Relaxed structures from a DFT study of these cases:
- solid ZrBr4; molecular crystal, 8 formula units per primitive cell, hypothetical packing copied from the Ti analogue
- gaseous ZrBr4; 8 formula units per primitive cell, hypothetical packing copied from the Ti analogue

They can include metastable forms, forms that only their symmetry keeps from distorting, and reference structures, such as a clean host or a free molecule. Many lattices were held, and may come from another functional.

The crystal (ZrBr4), relaxed in rev-vdW-DF2 with the lattice free:
{"group": "Pa-3", "cell": {"a": 11.428}, "sites": [["Br", "8c", 0.2463, 0.7463, 0.7537], ["Br", "24d", 0.0015, 0.2476, 0.504], ["Zr", "8c", 0.1286, 0.1286, 0.1286]]}
